Relaxed surfaces of GaInCs2Se4 (C2)

Miller indices refer to the conventional cell with roughly a = 7.8 Å, b = 12.8 Å, c = 6.4 Å, beta = 114.0°. A slab's termination, or an adsorbate's site, needn't be the most stable one. Unless it was free, the lattice is the bulk crystal's, which may come from another functional.

A (010) slab (6 Cs, 3 Ga, 3 In and 12 Se atoms), relaxed in r2SCAN with the first 8 atoms held:
24
Lattice="6.4329 0 0 -3.1637 7.258 0 0 0 32.5019" pbc="T T F"
Cs -1.582 3.629 14.491
Se 1.435 1.384 14.918
Se 1.834 5.874 14.918
In 3.216 0 16.188
Ga 0 0 16.317
Se 4.896 1.363 17.622
Se -1.627 5.895 17.622
Cs 1.635 3.629 18.01
Cs 3.216 0 8.316
Se 0.175 2.237 8.601
Se 3.094 5.021 8.601
In -1.582 3.629 9.888
Ga 1.635 3.629 9.964
Se 3.153 2.269 11.305
Se 0.116 4.989 11.305
Cs 0 0 11.721
Cs 3.216 0 20.784
Se 0.173 2.256 21.228
Se 3.096 5.002 21.228
In -1.582 3.629 22.56
Ga 1.635 3.629 22.613
Se 3.139 2.242 23.921
Se 0.13 5.016 23.921
Cs 0 0 24.215

A (100) slab (6 Cs, 3 Ga, 3 In and 12 Se atoms), relaxed in r2SCAN:
24
Lattice="6.4329 0 0 0 12.603 0 0 0 26.405" pbc="T T F"
Se 1.467 11.2 8.322
Se 5.004 1.461 8.445
In 3.269 12.524 9.564
Ga 0.051 0.016 9.677
Cs 3.03 4.153 9.779
Cs 6.364 8.327 9.812
Se 1.602 1.249 11.105
Se 4.991 11.258 11.07
Se 6.222 4.946 11.78
Se 3.247 7.577 11.809
Cs 4.798 1.643 13.202
In 1.582 6.159 13.202
Ga 4.798 6.315 13.202
Cs 1.582 10.856 13.202
Se 3.375 4.946 14.625
Se 6.349 7.577 14.596
Se 1.562 1.249 15.3
Se 4.606 11.258 15.335
Cs 0.134 4.153 16.626
Cs 3.232 8.327 16.593
Ga 3.113 0.016 16.728
In 6.327 12.524 16.841
Se 4.592 1.461 17.96
Se 1.697 11.2 18.083

A (110) slab (6 Cs, 3 Ga, 3 In and 12 Se atoms), relaxed in r2SCAN with the first 10 atoms held:
24
Lattice="6.4329 0 0 1.6346 7.2718 0 0 0 33.4926" pbc="T T F"
Cs 3.216 3.897 12.723
Cs 6.433 6.947 14.48
Se 6.234 3.146 14.882
Se 3.261 5.479 16.249
In 1.582 3.556 16.715
Ga 4.798 3.669 16.779
Se 3.363 1.765 17.28
Se 6.335 4.119 18.611
Cs 6.38 0.275 19.013
Cs 3.164 3.325 20.769
Cs 1.488 3.117 8.526
Se 2.949 6.592 8.555
Se 4.793 1.745 9.895
In 4.761 7.077 10.324
Ga 7.962 7.2 10.435
Se 6.53 5.334 11.068
Se 1.46 0.48 12.212
Se 4.651 6.779 21.255
Se 6.476 1.913 22.447
In 4.794 0.046 23.073
Ga 1.563 0.122 23.113
Se 1.756 5.497 23.625
Se 3.085 0.68 24.909
Cs 4.906 4.091 24.968

A (130) slab (6 Cs, 3 Ga, 3 In and 12 Se atoms), relaxed in r2SCAN with the first 10 atoms held:
24
Lattice="6.4329 0 0 -1.5292 12.5791 0 0 0 27.3678" pbc="T T F"
Se 3.07 6.805 11.826
Se 0.008 12.064 11.906
Se 0.199 4.41 13.212
Cs 3.269 10.297 13.378
In 4.851 6.244 13.618
Ga 1.635 6.309 13.73
Cs 3.216 2.253 13.968
Se 0.097 8.142 14.176
Se 6.234 0.523 15.462
Se 3.172 5.782 15.542
Se 1.404 0.347 8.177
Se 3.42 10.575 9.675
Cs 1.626 3.547 9.928
In 1.686 12.478 9.925
Ga 4.885 12.492 10.066
Cs 0.095 8.788 10.379
Se 4.897 1.768 10.583
Se 1.748 10.81 16.805
Cs 0.023 3.798 16.991
In 1.552 0.088 17.374
Ga 4.748 0.107 17.355
Cs 4.872 9.033 17.418
Se 3.257 2.009 17.693
Se 4.7 12.247 19.191
